Relaxed surfaces of Hf2ZrAlN (Cmcm)

Miller indices refer to the conventional cell with roughly a = 3.3 Å, b = 11.4 Å, c = 9.0 Å. A slab's termination, or an adsorbate's site, needn't be the most stable one. Unless it was free, the lattice is the bulk crystal's, which may come from another functional.

A (130) slab (8 Al, 16 Hf, 8 N and 8 Zr atoms), relaxed in RPBE:
40
Lattice="7.6301 0 0 0 9.0428 0 0 0 23.8052" pbc="T T F"
Al 2.098 6.782 7.524
Zr 4.99 6.782 7.901
Hf 7.508 4.893 7.959
Hf 7.508 8.671 7.959
N 5.384 0.009 8.095
N 5.384 4.512 8.095
Al 1.021 2.261 8.408
Hf 3.238 0.369 8.484
Hf 3.238 4.153 8.484
Zr 5.766 2.261 8.554
Al 7.598 6.782 10.028
Zr 2.866 6.782 10.344
Hf 5.426 4.883 10.414
Hf 5.426 8.681 10.414
N 3.197 0.016 10.669
N 3.197 4.505 10.669
Hf 0.987 0.408 10.861
Hf 0.987 4.114 10.861
Zr 3.622 2.261 10.999
Al 6.45 2.261 11.288
Al 5.369 6.782 12.517
Zr 0.567 6.782 12.806
Hf 3.201 4.929 12.944
Hf 3.201 8.635 12.944
N 0.992 4.538 13.136
N 0.992 9.026 13.136
Hf 6.393 0.361 13.391
Hf 6.393 4.16 13.391
Zr 1.323 2.261 13.461
Al 4.221 2.261 13.777
Hf 0.951 4.89 15.321
Zr 6.053 6.782 15.252
Hf 0.951 8.674 15.321
Al 3.167 6.782 15.397
N 6.435 4.531 15.71
N 6.435 9.033 15.71
Hf 4.311 0.372 15.846
Hf 4.311 4.149 15.846
Zr 6.829 2.261 15.905
Al 2.09 2.261 16.281

A (130) slab with C added as an adsorbate (8 Al, 1 C, 16 Hf, 8 N and 8 Zr atoms), relaxed in RPBE with the first 20 atoms held:
41
Lattice="7.6301 0 0 0 9.0428 0 0 0 23.8052" pbc="T T F"
Al 2.098 6.782 6.274
Hf 7.508 4.893 6.709
Zr 4.99 6.782 6.651
Hf 7.508 8.671 6.709
N 5.384 0.009 6.845
N 5.384 4.512 6.845
Hf 3.238 0.369 7.234
Al 1.021 2.261 7.158
Hf 3.238 4.153 7.234
Zr 5.766 2.261 7.304
Al 7.598 6.782 8.778
Zr 2.866 6.782 9.094
Hf 5.426 4.883 9.164
Hf 5.426 8.681 9.164
N 3.197 0.016 9.419
N 3.197 4.505 9.419
Hf 0.987 0.408 9.611
Hf 0.987 4.114 9.611
Zr 3.622 2.261 9.749
Al 6.45 2.261 10.038
Al 5.362 6.782 11.269
Zr 0.585 6.782 11.553
Hf 3.203 4.906 11.676
Hf 3.203 8.658 11.676
N 0.985 4.525 11.886
N 0.985 9.04 11.886
Hf 6.388 0.359 12.137
Hf 6.388 4.162 12.137
Zr 1.322 2.261 12.153
Al 4.223 2.261 12.648
Al 3.056 6.782 14.028
Zr 6.096 6.782 13.969
Hf 0.942 4.845 14.067
Hf 0.942 8.72 14.067
N 6.435 4.576 14.47
N 6.435 8.989 14.469
Hf 4.296 0.188 14.676
Zr 6.562 2.261 14.691
Hf 4.296 4.334 14.679
Al 2.208 2.261 15.016
C 4.332 2.261 15.215

A (130) slab with C added as an adsorbate (8 Al, 1 C, 16 Hf, 8 N and 8 Zr atoms), relaxed in RPBE with the first 20 atoms held:
41
Lattice="7.6301 0 0 0 9.0428 0 0 0 23.8052" pbc="T T F"
Al 2.098 6.782 6.274
Hf 7.508 4.893 6.709
Zr 4.99 6.782 6.651
Hf 7.508 8.671 6.709
N 5.384 0.009 6.845
N 5.384 4.512 6.845
Hf 3.238 0.369 7.234
Al 1.021 2.261 7.158
Hf 3.238 4.153 7.234
Zr 5.766 2.261 7.304
Al 7.598 6.782 8.778
Zr 2.866 6.782 9.094
Hf 5.426 4.883 9.164
Hf 5.426 8.681 9.164
N 3.197 0.016 9.419
N 3.197 4.505 9.419
Hf 0.987 0.408 9.611
Hf 0.987 4.114 9.611
Zr 3.622 2.261 9.749
Al 6.45 2.261 10.038
Al 5.42 6.782 11.33
Hf 3.234 4.887 11.658
Zr 0.649 6.782 11.699
Hf 3.234 8.677 11.658
N 0.989 0.008 11.891
N 0.989 4.513 11.891
Hf 6.373 0.377 12.132
Hf 6.373 4.144 12.132
Zr 1.33 2.261 12.167
Al 4.202 2.261 12.543
Al 3.006 6.782 14.043
Hf 0.972 4.683 14.101
C 0.847 6.782 14.149
Zr 6.239 6.782 14.098
Hf 0.972 8.881 14.101
N 6.423 0.028 14.446
N 6.423 4.494 14.446
Hf 4.29 0.352 14.582
Hf 4.29 4.169 14.582
Zr 6.732 2.261 14.678
Al 2.177 2.261 15.181

A (130) slab with O added as an adsorbate (8 Al, 16 Hf, 8 N, 1 O and 8 Zr atoms), relaxed in RPBE with the first 20 atoms held:
41
Lattice="7.6301 0 0 0 9.0428 0 0 0 23.8052" pbc="T T F"
Al 2.098 6.782 6.274
Hf 7.508 4.893 6.709
Zr 4.99 6.782 6.651
Hf 7.508 8.671 6.709
N 5.384 0.009 6.845
N 5.384 4.512 6.845
Hf 3.238 0.369 7.234
Al 1.021 2.261 7.158
Hf 3.238 4.153 7.234
Zr 5.766 2.261 7.304
Al 7.598 6.782 8.778
Zr 2.866 6.782 9.094
Hf 5.426 4.883 9.164
Hf 5.426 8.681 9.164
N 3.197 0.016 9.419
N 3.197 4.505 9.419
Hf 0.987 0.408 9.611
Hf 0.987 4.114 9.611
Zr 3.622 2.261 9.749
Al 6.45 2.261 10.038
Al 5.374 6.782 11.271
Zr 0.585 6.782 11.558
Hf 3.203 4.939 11.679
Hf 3.203 8.625 11.679
N 0.994 4.538 11.888
N 0.993 9.026 11.888
Hf 6.396 0.351 12.143
Zr 1.315 2.261 12.146
Hf 6.396 4.17 12.144
Al 4.223 2.261 12.504
Zr 6.032 6.782 13.991
Hf 0.969 4.874 14.074
Hf 0.969 8.691 14.074
Al 3.18 6.782 14.21
N 6.455 4.545 14.421
N 6.455 9.02 14.421
Hf 4.365 0.495 14.734
Zr 6.839 2.261 14.668
Hf 4.366 4.027 14.735
Al 1.972 2.261 14.944
O 4.995 2.261 15.734

A (130) slab with O added as an adsorbate (8 Al, 16 Hf, 8 N, 1 O and 8 Zr atoms), relaxed in RPBE with the first 20 atoms held:
41
Lattice="7.6301 0 0 0 9.0428 0 0 0 23.8052" pbc="T T F"
Al 2.098 6.782 6.274
Hf 7.508 4.893 6.709
Zr 4.99 6.782 6.651
Hf 7.508 8.671 6.709
N 5.384 0.009 6.845
N 5.384 4.512 6.845
Hf 3.238 0.369 7.234
Al 1.021 2.261 7.158
Hf 3.238 4.153 7.234
Zr 5.766 2.261 7.304
Al 7.598 6.782 8.778
Zr 2.866 6.782 9.094
Hf 5.426 4.883 9.164
Hf 5.426 8.681 9.164
N 3.197 0.016 9.419
N 3.197 4.505 9.419
Hf 0.987 0.408 9.611
Hf 0.987 4.114 9.611
Zr 3.622 2.261 9.749
Al 6.45 2.261 10.038
Al 5.353 6.782 11.333
Zr 0.571 6.782 11.531
Hf 3.191 4.906 11.682
Hf 3.191 8.658 11.682
N 1 4.531 11.917
N 1 9.033 11.917
Hf 6.42 0.363 12.152
Zr 1.34 2.261 12.227
Hf 6.42 4.158 12.152
Al 4.235 2.261 12.495
Al 3.38 6.782 13.93
Zr 6.175 6.782 14.132
Hf 0.983 4.982 14.15
Hf 0.983 8.582 14.15
N 6.433 0.069 14.432
N 6.433 4.451 14.432
Hf 4.32 0.397 14.579
Hf 4.32 4.125 14.579
Zr 6.869 2.261 14.678
Al 2.114 2.261 15.037
O 0.472 6.782 15.114
